Relaxed structures from a DFT study of Cd on Ru's site at the top of the slip by 1/3[-12-10] on (10-10) in Ru (P63/mmc)

They can include metastable forms and reference structures, such as a clean host or a free molecule. Learned potentials proposed many of the starting structures, and made any amorphous part.

A guest at one site (CdRu143), relaxed in r2SCAN with the slip held:
144
Lattice="5.4086 -8.5252 0 5.4086 8.5252 0 0.2704 0 21.2724" pbc="T T T"
Ru 5.408 -5.329 0.714
Ru 2.704 -1.065 0.711
Ru 5.41 -1.065 0.713
Ru 8.113 -1.065 0.713
Ru 2.704 3.196 0.711
Ru 5.41 3.196 0.713
Ru 8.113 3.197 0.713
Ru 5.408 7.46 0.714
Ru 4.056 -3.196 1.488
Ru 6.761 -3.197 1.489
Ru 1.349 1.066 1.489
Ru 4.059 1.066 1.489
Ru 6.763 1.066 1.491
Ru 9.464 1.066 1.492
Ru 4.056 5.328 1.488
Ru 6.761 5.328 1.489
Ru 4.057 -5.328 3.043
Ru 6.761 -5.328 3.044
Ru 1.352 -1.066 3.044
Ru 4.056 -1.067 3.044
Ru 6.76 -1.065 3.043
Ru 9.466 -1.066 3.043
Ru 4.056 3.198 3.044
Ru 6.76 3.197 3.043
Ru 5.414 -7.46 3.842
Ru 2.704 -3.194 3.829
Ru 5.408 -3.197 3.825
Ru 8.113 -3.2 3.829
Ru 2.703 1.066 3.828
Ru 5.406 1.066 3.839
Ru 8.113 1.066 3.828
Ru 5.408 5.328 3.825
Ru 5.406 -5.328 5.394
Ru 2.704 -1.058 5.401
Ru 5.411 -1.067 5.393
Ru 8.114 -1.074 5.398
Ru 2.704 3.189 5.401
Ru 5.411 3.198 5.393
Ru 8.114 3.205 5.398
Ru 5.406 7.459 5.394
Ru 4.078 1.066 6.148
Ru 4.061 -3.205 6.18
Ru 6.756 -3.188 6.177
Ru 1.335 1.066 6.166
Ru 6.758 1.066 6.195
Ru 9.463 1.066 6.192
Ru 4.061 5.336 6.18
Ru 6.756 5.32 6.177
Ru 4.058 -5.319 7.673
Ru 6.754 -5.261 7.653
Ru 1.345 -1.133 7.653
Ru 4.057 -1.128 7.654
Ru 6.765 -1.079 7.667
Ru 9.467 -1.074 7.673
Ru 6.765 3.21 7.667
Ru 4.057 3.26 7.654
Ru 8.112 1.066 8.538
Ru 5.333 -7.46 8.581
Ru 2.703 -3.203 8.572
Ru 5.406 -3.183 8.586
Ru 8.111 -3.191 8.572
Cd 2.709 1.066 8.616
Ru 5.488 1.066 8.59
Ru 5.406 5.314 8.586
Ru 4.333 -5.35 10.235
Ru 7.015 -5.269 10.23
Ru 1.607 -1.125 10.23
Ru 4.342 -1.093 10.243
Ru 7.025 -1.041 10.23
Ru 9.742 -1.044 10.235
Ru 4.342 3.225 10.243
Ru 7.025 3.172 10.23
Ru 5.698 -7.46 11.127
Ru 2.976 -3.209 11.129
Ru 5.673 -3.2 11.129
Ru 8.385 -3.185 11.129
Ru 5.666 1.066 11.138
Ru 8.381 1.066 11.124
Ru 5.673 5.331 11.129
Ru 2.98 1.066 11.201
Ru 5.676 -5.328 12.608
Ru 2.976 -1.084 12.598
Ru 5.682 -1.067 12.607
Ru 8.382 -1.062 12.596
Ru 2.976 3.216 12.598
Ru 5.682 3.198 12.607
Ru 8.382 3.193 12.596
Ru 5.676 7.459 12.608
Ru 4.325 -3.2 13.399
Ru 7.034 -3.196 13.398
Ru 1.624 1.066 13.403
Ru 4.323 1.066 13.404
Ru 7.031 1.066 13.396
Ru 9.737 1.066 13.39
Ru 4.325 5.331 13.399
Ru 7.034 5.328 13.398
Ru 4.326 -5.331 14.967
Ru 7.032 -5.327 14.969
Ru 1.623 -1.067 14.969
Ru 4.326 -1.067 14.97
Ru 7.032 -1.063 14.969
Ru 9.735 -1.063 14.967
Ru 4.326 3.198 14.97
Ru 7.032 3.194 14.969
Ru 2.974 -3.199 15.75
Ru 5.679 -3.197 15.748
Ru 8.383 -3.195 15.75
Ru 5.679 5.328 15.748
Ru 5.679 -7.46 15.752
Ru 2.974 1.066 15.753
Ru 5.68 1.066 15.752
Ru 8.383 1.066 15.75
Ru 5.677 -5.327 17.302
Ru 2.975 -1.066 17.302
Ru 5.68 -1.067 17.302
Ru 8.384 -1.065 17.304
Ru 2.975 3.197 17.302
Ru 5.68 3.198 17.302
Ru 8.384 3.197 17.304
Ru 5.677 7.458 17.302
Ru 4.326 -3.197 18.082
Ru 7.031 -3.197 18.083
Ru 1.621 1.066 18.082
Ru 4.328 1.066 18.082
Ru 7.032 1.066 18.084
Ru 9.736 1.066 18.084
Ru 4.326 5.328 18.082
Ru 7.031 5.328 18.083
Ru 4.328 -5.328 19.646
Ru 7.031 -5.328 19.646
Ru 1.623 -1.065 19.646
Ru 4.326 -1.065 19.646
Ru 7.031 -1.066 19.646
Ru 9.736 -1.066 19.646
Ru 4.326 3.196 19.646
Ru 7.031 3.197 19.646
Ru 5.681 -7.46 20.421
Ru 2.975 -3.196 20.419
Ru 5.679 -3.197 20.42
Ru 8.384 -3.197 20.419
Ru 2.974 1.066 20.42
Ru 5.677 1.066 20.421
Ru 8.384 1.066 20.42
Ru 5.679 5.328 20.42

A guest at one site (CdRu143), relaxed in r2SCAN with the slip held:
144
Lattice="5.4086 -8.5252 0 5.4086 8.5252 0 0.2704 0 21.2724" pbc="T T T"
Ru 5.407 -5.328 0.707
Ru 2.704 -1.066 0.71
Ru 5.409 -1.065 0.709
Ru 8.112 -1.065 0.71
Ru 2.706 3.197 0.707
Ru 5.411 3.197 0.709
Ru 8.111 3.197 0.711
Ru 5.409 7.459 0.709
Ru 4.055 -3.199 1.49
Ru 6.76 -3.198 1.489
Ru 1.352 1.067 1.489
Ru 4.058 1.068 1.488
Ru 6.761 1.068 1.491
Ru 9.464 1.068 1.49
Ru 4.058 5.326 1.488
Ru 6.761 5.326 1.491
Ru 1.353 -1.066 3.042
Ru 4.057 -1.066 3.042
Ru 6.761 -1.065 3.042
Ru 9.465 -1.065 3.042
Ru 6.761 3.197 3.041
Ru 4.069 -5.328 3.056
Ru 6.76 -5.328 3.056
Ru 4.043 3.197 3.056
Ru 5.407 -7.466 3.826
Ru 2.707 -3.2 3.824
Ru 5.407 -3.19 3.826
Ru 8.113 -3.189 3.827
Ru 2.705 1.057 3.827
Ru 5.407 1.068 3.825
Ru 8.115 1.069 3.824
Ru 5.407 5.326 3.825
Ru 2.738 3.197 5.349
Ru 5.375 -5.328 5.36
Ru 2.715 -1.081 5.389
Ru 5.4 -1.055 5.386
Ru 8.123 -1.05 5.389
Ru 5.407 3.197 5.402
Ru 8.11 3.197 5.399
Ru 5.4 7.449 5.386
Ru 4.062 -3.205 6.201
Ru 6.766 -3.135 6.169
Ru 1.357 1.004 6.169
Ru 4.049 1.071 6.188
Ru 6.758 1.066 6.187
Ru 9.471 1.073 6.201
Ru 4.049 5.323 6.188
Ru 6.758 5.328 6.187
Ru 4.015 -5.328 7.698
Ru 1.357 -1.071 7.663
Ru 4.067 -1.065 7.656
Ru 6.766 -1.06 7.663
Ru 9.476 -1.066 7.656
Ru 4.082 3.197 7.686
Ru 6.763 3.197 7.667
Cd 6.743 -5.328 7.756
Ru 5.371 -7.583 8.609
Ru 2.693 -3.17 8.556
Ru 5.371 -3.073 8.609
Ru 8.161 -3.073 8.602
Ru 2.752 0.942 8.602
Ru 8.102 1.039 8.556
Ru 5.409 1.061 8.562
Ru 5.409 5.332 8.562
Ru 4.349 -5.328 10.23
Ru 1.607 -1.066 10.231
Ru 4.317 -1.051 10.226
Ru 7.016 -1.066 10.231
Ru 9.725 -1.08 10.226
Ru 4.325 3.197 10.238
Ru 7.04 3.197 10.223
Ru 7.053 -5.328 10.349
Ru 5.673 -7.449 11.138
Ru 2.979 -3.203 11.118
Ru 5.673 -3.207 11.138
Ru 8.386 -3.205 11.139
Ru 2.977 1.074 11.139
Ru 5.679 1.074 11.125
Ru 8.387 1.072 11.118
Ru 5.679 5.319 11.125
Ru 5.674 -5.328 12.62
Ru 2.972 -1.068 12.592
Ru 5.676 -1.065 12.596
Ru 8.38 -1.064 12.592
Ru 2.983 3.197 12.607
Ru 5.684 3.197 12.604
Ru 8.385 3.197 12.598
Ru 5.676 7.458 12.596
Ru 4.324 -3.195 13.396
Ru 7.031 -3.191 13.402
Ru 1.622 1.059 13.402
Ru 4.329 1.063 13.397
Ru 7.032 1.065 13.391
Ru 9.732 1.064 13.396
Ru 4.329 5.331 13.397
Ru 7.032 5.329 13.391
Ru 4.325 -5.328 14.972
Ru 7.032 -5.328 14.971
Ru 1.622 -1.067 14.965
Ru 4.326 -1.065 14.964
Ru 7.03 -1.064 14.965
Ru 9.735 -1.066 14.964
Ru 4.329 3.197 14.973
Ru 7.033 3.197 14.964
Ru 5.679 -7.461 15.749
Ru 2.974 -3.196 15.749
Ru 5.679 -3.196 15.749
Ru 8.383 -3.197 15.75
Ru 2.975 1.065 15.75
Ru 5.68 1.066 15.749
Ru 8.383 1.065 15.749
Ru 5.68 5.328 15.749
Ru 5.679 -5.328 17.301
Ru 2.974 -1.066 17.301
Ru 5.68 -1.066 17.301
Ru 8.382 -1.066 17.301
Ru 2.975 3.197 17.301
Ru 5.681 3.197 17.303
Ru 8.382 3.197 17.303
Ru 5.68 7.459 17.301
Ru 4.326 -3.197 18.081
Ru 7.031 -3.196 18.081
Ru 1.622 1.065 18.081
Ru 4.328 1.066 18.081
Ru 7.031 1.065 18.079
Ru 9.734 1.066 18.081
Ru 4.328 5.328 18.081
Ru 7.031 5.328 18.079
Ru 4.33 -5.328 19.647
Ru 7.03 -5.328 19.646
Ru 1.623 -1.066 19.642
Ru 4.327 -1.066 19.644
Ru 7.031 -1.065 19.642
Ru 9.736 -1.066 19.644
Ru 4.324 3.197 19.647
Ru 7.031 3.197 19.643
Ru 5.68 -7.461 20.418
Ru 2.976 -3.197 20.42
Ru 5.68 -3.196 20.418
Ru 8.382 -3.196 20.418
Ru 2.974 1.065 20.418
Ru 5.678 1.066 20.42
Ru 8.385 1.066 20.42
Ru 5.678 5.328 20.42

A guest at one site (CdRu143), relaxed in r2SCAN with the slip held:
144
Lattice="5.4086 -8.5252 0 5.4086 8.5252 0 0.2704 0 21.2724" pbc="T T T"
Ru 5.41 -5.327 0.71
Ru 2.703 -1.067 0.711
Ru 5.409 -1.065 0.708
Ru 8.112 -1.065 0.709
Ru 2.703 3.199 0.711
Ru 5.409 3.196 0.708
Ru 8.112 3.196 0.709
Ru 5.41 7.458 0.71
Ru 4.057 -3.197 1.485
Ru 6.76 -3.2 1.492
Ru 1.352 1.066 1.491
Ru 4.055 1.066 1.505
Ru 6.761 1.066 1.488
Ru 9.466 1.066 1.504
Ru 4.057 5.328 1.485
Ru 6.76 5.331 1.492
Ru 4.056 -5.323 3.038
Ru 6.76 -5.333 3.049
Ru 1.352 -1.061 3.049
Ru 4.058 -1.071 3.039
Ru 6.761 -1.066 3.044
Ru 9.464 -1.071 3.038
Ru 4.058 3.203 3.039
Ru 6.761 3.198 3.044
Ru 5.38 -7.46 3.781
Ru 2.707 -3.208 3.818
Ru 5.405 -3.185 3.819
Ru 8.116 -3.186 3.818
Ru 2.733 1.066 3.781
Ru 5.4 1.066 3.837
Ru 8.122 1.066 3.836
Ru 5.405 5.317 3.819
Ru 5.383 -5.263 5.389
Ru 2.731 -1.133 5.39
Ru 5.407 -1.076 5.405
Ru 8.113 -1.076 5.404
Ru 5.407 3.208 5.405
Ru 8.113 3.208 5.404
Ru 2.731 3.264 5.39
Ru 5.383 7.395 5.389
Ru 4.054 -3.199 6.205
Ru 6.759 -3.195 6.189
Cd 1.356 1.066 6.177
Ru 4.118 1.066 6.207
Ru 6.762 1.066 6.191
Ru 9.406 1.066 6.208
Ru 4.054 5.33 6.205
Ru 6.759 5.326 6.189
Ru 4.069 -5.33 7.674
Ru 6.76 -5.242 7.712
Ru 1.351 -1.151 7.712
Ru 4.042 -1.07 7.673
Ru 6.763 -1.066 7.674
Ru 9.478 -1.063 7.674
Ru 4.042 3.201 7.673
Ru 6.763 3.197 7.674
Ru 5.45 -7.46 8.628
Ru 2.694 -3.231 8.579
Ru 5.401 -3.157 8.569
Ru 8.103 -3.163 8.579
Ru 2.693 1.066 8.618
Ru 5.423 1.066 8.569
Ru 8.105 1.066 8.574
Ru 5.401 5.288 8.569
Ru 7.033 -5.378 10.25
Ru 4.321 -5.304 10.236
Ru 4.33 -1.071 10.239
Ru 7.033 -1.056 10.232
Ru 9.73 -1.09 10.236
Ru 1.624 -1.016 10.25
Ru 4.33 3.203 10.239
Ru 7.033 3.188 10.232
Ru 5.65 -7.46 11.147
Ru 2.969 -3.195 11.126
Ru 5.69 -3.202 11.123
Ru 8.377 -3.199 11.126
Ru 2.995 1.066 11.128
Ru 5.674 1.066 11.128
Ru 8.388 1.066 11.125
Ru 5.69 5.333 11.123
Ru 5.676 -5.328 12.601
Ru 2.979 -1.065 12.599
Ru 5.678 -1.066 12.599
Ru 8.383 -1.067 12.602
Ru 2.979 3.196 12.599
Ru 5.678 3.198 12.599
Ru 8.383 3.198 12.602
Ru 5.676 7.46 12.601
Ru 4.328 -3.198 13.392
Ru 7.032 -3.197 13.394
Ru 1.62 1.066 13.39
Ru 4.332 1.066 13.405
Ru 7.03 1.066 13.392
Ru 9.729 1.066 13.406
Ru 4.328 5.329 13.392
Ru 7.032 5.328 13.394
Ru 4.326 -5.327 14.967
Ru 7.031 -5.328 14.965
Ru 1.623 -1.066 14.965
Ru 4.328 -1.067 14.965
Ru 7.031 -1.067 14.967
Ru 9.734 -1.067 14.967
Ru 4.328 3.198 14.965
Ru 7.031 3.198 14.967
Ru 5.679 -7.46 15.746
Ru 2.975 -3.197 15.746
Ru 5.679 -3.197 15.747
Ru 8.384 -3.197 15.746
Ru 2.975 1.066 15.747
Ru 5.679 1.066 15.748
Ru 8.382 1.066 15.749
Ru 5.679 5.328 15.747
Ru 5.678 -5.329 17.299
Ru 2.975 -1.066 17.299
Ru 5.679 -1.066 17.3
Ru 8.383 -1.066 17.299
Ru 2.975 3.197 17.299
Ru 5.679 3.197 17.3
Ru 8.383 3.197 17.299
Ru 5.678 7.46 17.299
Ru 4.327 -3.197 18.08
Ru 7.031 -3.199 18.078
Ru 1.622 1.066 18.08
Ru 4.325 1.066 18.08
Ru 7.031 1.066 18.08
Ru 9.737 1.066 18.08
Ru 4.327 5.328 18.08
Ru 7.031 5.33 18.078
Ru 4.327 -5.33 19.644
Ru 7.031 -5.329 19.643
Ru 1.623 -1.065 19.643
Ru 4.327 -1.064 19.644
Ru 7.031 -1.067 19.644
Ru 9.735 -1.064 19.644
Ru 4.327 3.195 19.644
Ru 7.031 3.198 19.644
Ru 5.678 -7.46 20.416
Ru 2.975 -3.197 20.415
Ru 5.679 -3.197 20.415
Ru 8.384 -3.197 20.415
Ru 2.975 1.066 20.416
Ru 5.682 1.066 20.415
Ru 8.38 1.066 20.416
Ru 5.679 5.329 20.415

A guest at one site (CdRu143), relaxed in r2SCAN with the slip held:
144
Lattice="5.4086 -8.5252 0 5.4086 8.5252 0 0.2704 0 21.2724" pbc="T T T"
Ru 5.351 -5.328 0.714
Ru 2.704 -1.064 0.716
Ru 5.409 -1.066 0.708
Ru 8.113 -1.067 0.716
Cd 2.704 3.197 0.709
Ru 5.466 3.197 0.713
Ru 8.113 3.197 0.724
Ru 5.409 7.459 0.708
Ru 4.053 -3.191 1.498
Ru 6.739 -3.131 1.516
Ru 1.33 1 1.516
Ru 4.078 1 1.516
Ru 6.764 1.06 1.499
Ru 9.462 1.06 1.498
Ru 6.764 5.334 1.499
Ru 4.078 5.394 1.516
Ru 4.06 -5.328 3.054
Ru 6.734 -5.328 3.103
Ru 1.351 -1.079 3.064
Ru 4.057 -1.079 3.064
Ru 6.76 -1.052 3.064
Ru 9.466 -1.052 3.064
Ru 4.083 3.197 3.102
Ru 6.758 3.197 3.054
Ru 5.407 -7.466 3.845
Ru 2.704 -3.194 3.842
Ru 5.407 -3.191 3.845
Ru 8.113 -3.2 3.832
Ru 2.704 1.069 3.832
Ru 5.41 1.06 3.845
Ru 8.113 1.062 3.842
Ru 5.41 5.334 3.845
Ru 5.412 -5.328 5.397
Ru 2.704 -1.062 5.409
Ru 5.409 -1.066 5.415
Ru 8.113 -1.069 5.409
Ru 2.704 3.197 5.412
Ru 5.405 3.197 5.398
Ru 8.112 3.197 5.412
Ru 5.409 7.459 5.415
Ru 4.056 -3.197 6.211
Ru 6.76 -3.197 6.207
Ru 1.351 1.065 6.207
Ru 4.057 1.065 6.208
Ru 6.761 1.065 6.21
Ru 9.465 1.066 6.211
Ru 4.057 5.329 6.208
Ru 6.761 5.328 6.21
Ru 4.055 -5.328 7.68
Ru 6.759 -5.328 7.68
Ru 1.353 -1.064 7.681
Ru 4.055 -1.064 7.681
Ru 6.761 -1.067 7.681
Ru 9.464 -1.067 7.681
Ru 4.058 3.197 7.679
Ru 6.762 3.197 7.68
Ru 5.407 -7.457 8.566
Ru 2.705 -3.196 8.567
Ru 5.407 -3.2 8.566
Ru 8.113 -3.2 8.568
Ru 2.704 1.068 8.568
Ru 5.41 1.069 8.566
Ru 8.113 1.065 8.567
Ru 5.41 5.325 8.566
Ru 4.328 -5.328 10.234
Ru 7.029 -5.328 10.232
Ru 1.623 -1.065 10.235
Ru 4.328 -1.066 10.234
Ru 7.031 -1.066 10.235
Ru 9.736 -1.065 10.234
Ru 4.328 3.197 10.231
Ru 7.029 3.197 10.233
Ru 5.678 -7.46 11.12
Ru 2.975 -3.197 11.119
Ru 5.678 -3.197 11.12
Ru 8.384 -3.197 11.12
Ru 2.975 1.066 11.12
Ru 5.679 1.066 11.121
Ru 8.383 1.066 11.119
Ru 5.679 5.328 11.121
Ru 5.68 -5.328 12.593
Ru 2.975 -1.065 12.592
Ru 5.679 -1.066 12.593
Ru 8.384 -1.066 12.592
Ru 2.975 3.197 12.593
Ru 5.677 3.197 12.594
Ru 8.383 3.197 12.593
Ru 5.679 7.46 12.593
Ru 4.328 -3.197 13.387
Ru 7.032 -3.196 13.386
Ru 1.623 1.065 13.386
Ru 4.327 1.065 13.387
Ru 7.03 1.065 13.387
Ru 9.736 1.065 13.387
Ru 4.327 5.329 13.387
Ru 7.03 5.329 13.387
Ru 4.324 -5.328 14.957
Ru 7.031 -5.328 14.955
Ru 1.623 -1.067 14.958
Ru 4.327 -1.067 14.958
Ru 7.031 -1.064 14.958
Ru 9.735 -1.064 14.958
Ru 4.326 3.197 14.955
Ru 7.034 3.197 14.956
Ru 5.677 -7.457 15.74
Ru 2.975 -3.2 15.741
Ru 5.677 -3.199 15.74
Ru 8.383 -3.197 15.738
Ru 2.975 1.065 15.738
Ru 5.681 1.068 15.74
Ru 8.383 1.069 15.741
Ru 5.681 5.326 15.74
Ru 5.689 -5.328 17.306
Ru 2.975 -1.068 17.291
Ru 5.679 -1.066 17.291
Ru 8.383 -1.063 17.291
Ru 2.975 3.197 17.298
Ru 5.669 3.197 17.306
Ru 8.383 3.197 17.287
Ru 5.679 7.46 17.291
Ru 4.328 -3.199 18.074
Ru 7.029 -3.189 18.071
Ru 1.621 1.057 18.071
Ru 4.329 1.057 18.071
Ru 7.03 1.068 18.074
Ru 9.737 1.068 18.074
Ru 4.329 5.337 18.071
Ru 7.03 5.326 18.074
Ru 4.328 -5.328 19.643
Ru 7.001 -5.328 19.593
Ru 1.614 -1.082 19.636
Ru 4.336 -1.082 19.636
Ru 7.022 -1.049 19.636
Ru 9.744 -1.049 19.636
Ru 4.358 3.197 19.592
Ru 7.029 3.197 19.643
Ru 5.685 -7.462 20.423
Ru 2.975 -3.196 20.418
Ru 5.685 -3.195 20.423
Ru 8.383 -3.127 20.39
Ru 2.975 0.996 20.39
Ru 5.673 1.064 20.423
Ru 8.383 1.064 20.418
Ru 5.673 5.33 20.423

A guest at one site (CdRu143), relaxed in r2SCAN with the slip held:
144
Lattice="5.4086 -8.5252 0 5.4086 8.5252 0 0.2704 0 21.2724" pbc="T T T"
Ru 2.706 -1.077 0.729
Ru 5.407 -1.055 0.729
Ru 8.115 -1.054 0.729
Ru 5.403 3.197 0.716
Ru 8.118 3.197 0.717
Ru 5.407 7.448 0.729
Ru 5.381 -5.328 0.769
Ru 2.732 3.197 0.768
Ru 4.055 -3.191 1.508
Ru 6.761 -3.2 1.495
Ru 1.352 1.069 1.495
Ru 4.058 1.06 1.508
Ru 6.76 1.063 1.505
Ru 9.464 1.06 1.508
Ru 4.058 5.334 1.508
Ru 6.76 5.331 1.505
Ru 4.059 -5.328 3.043
Ru 4.054 3.197 3.043
Ru 6.761 -5.328 3.057
Ru 1.352 -1.061 3.054
Ru 4.057 -1.066 3.06
Ru 6.761 -1.07 3.054
Ru 9.465 -1.065 3.06
Ru 6.761 3.197 3.06
Ru 5.409 -7.461 3.839
Ru 2.704 -3.198 3.841
Ru 5.409 -3.195 3.839
Ru 8.113 -3.195 3.839
Ru 2.704 1.064 3.839
Ru 5.409 1.066 3.84
Ru 8.113 1.066 3.841
Ru 5.409 5.328 3.84
Ru 5.406 -5.328 5.413
Ru 2.704 -1.066 5.412
Ru 5.409 -1.066 5.412
Ru 8.113 -1.066 5.412
Ru 2.706 3.197 5.412
Ru 5.412 3.197 5.412
Ru 8.109 3.197 5.414
Ru 5.409 7.46 5.412
Ru 4.057 -3.197 6.204
Ru 6.761 -3.197 6.205
Ru 1.352 1.066 6.205
Ru 4.056 1.066 6.204
Ru 6.761 1.065 6.203
Ru 9.465 1.066 6.204
Ru 4.056 5.328 6.204
Ru 6.761 5.329 6.203
Ru 4.056 -5.328 7.677
Ru 6.761 -5.328 7.676
Ru 1.353 -1.064 7.678
Ru 4.056 -1.065 7.677
Ru 6.761 -1.067 7.678
Ru 9.465 -1.066 7.677
Ru 4.057 3.197 7.676
Ru 6.76 3.197 7.678
Ru 5.41 -7.46 8.564
Ru 2.705 -3.197 8.565
Ru 5.41 -3.197 8.564
Ru 8.112 -3.198 8.565
Ru 2.703 1.067 8.565
Ru 5.408 1.065 8.565
Ru 8.114 1.066 8.565
Ru 5.408 5.328 8.565
Ru 4.328 -5.328 10.232
Ru 7.031 -5.328 10.231
Ru 1.622 -1.065 10.23
Ru 4.327 -1.066 10.23
Ru 7.031 -1.066 10.23
Ru 9.735 -1.065 10.23
Ru 4.326 3.197 10.232
Ru 7.032 3.197 10.23
Ru 5.679 -7.46 11.117
Ru 2.975 -3.196 11.117
Ru 5.679 -3.196 11.117
Ru 8.384 -3.196 11.117
Ru 2.975 1.065 11.117
Ru 5.679 1.064 11.117
Ru 8.383 1.065 11.117
Ru 5.679 5.33 11.117
Ru 5.679 -5.328 12.586
Ru 2.974 -1.066 12.59
Ru 5.679 -1.065 12.59
Ru 8.383 -1.065 12.59
Ru 2.974 3.197 12.586
Ru 5.685 3.197 12.586
Ru 8.377 3.197 12.588
Ru 5.679 7.459 12.59
Ru 4.325 -3.199 13.384
Ru 7.031 -3.197 13.383
Ru 1.622 1.065 13.383
Ru 4.329 1.068 13.384
Ru 7.031 1.067 13.386
Ru 9.734 1.068 13.384
Ru 4.329 5.326 13.384
Ru 7.031 5.327 13.386
Ru 7.031 3.197 14.948
Ru 4.338 -5.328 14.968
Ru 7.031 -5.328 14.961
Ru 1.623 -1.069 14.954
Ru 4.327 -1.065 14.954
Ru 7.031 -1.063 14.954
Ru 9.735 -1.066 14.954
Ru 4.316 3.197 14.968
Ru 5.677 -7.469 15.737
Ru 2.976 -3.199 15.739
Ru 5.677 -3.188 15.737
Ru 8.385 -3.188 15.737
Ru 2.976 1.056 15.737
Ru 5.678 1.068 15.739
Ru 8.384 1.068 15.739
Ru 5.678 5.326 15.739
Ru 5.651 -5.328 17.247
Ru 3.003 3.197 17.246
Ru 2.984 -1.083 17.288
Ru 5.669 -1.048 17.288
Ru 8.393 -1.048 17.288
Ru 5.677 3.197 17.296
Ru 8.385 3.197 17.296
Ru 5.669 7.442 17.288
Ru 7.031 -3.124 18.049
Ru 1.623 0.993 18.049
Ru 4.333 -3.195 18.082
Ru 4.321 1.064 18.082
Ru 7.031 1.064 18.078
Ru 9.741 1.064 18.082
Ru 4.321 5.33 18.082
Ru 7.031 5.33 18.078
Ru 4.267 -5.328 19.644
Cd 7.031 -5.328 19.641
Ru 1.623 -1.064 19.647
Ru 4.327 -1.066 19.638
Ru 7.031 -1.068 19.647
Ru 9.735 -1.066 19.638
Ru 4.386 3.197 19.644
Ru 7.031 3.197 19.655
Ru 5.656 -7.524 20.441
Ru 2.971 -3.189 20.423
Ru 5.656 -3.132 20.441
Ru 8.406 -3.132 20.441
Ru 2.998 1.001 20.441
Ru 5.683 1.058 20.423
Ru 8.38 1.058 20.423
Ru 5.683 5.336 20.423
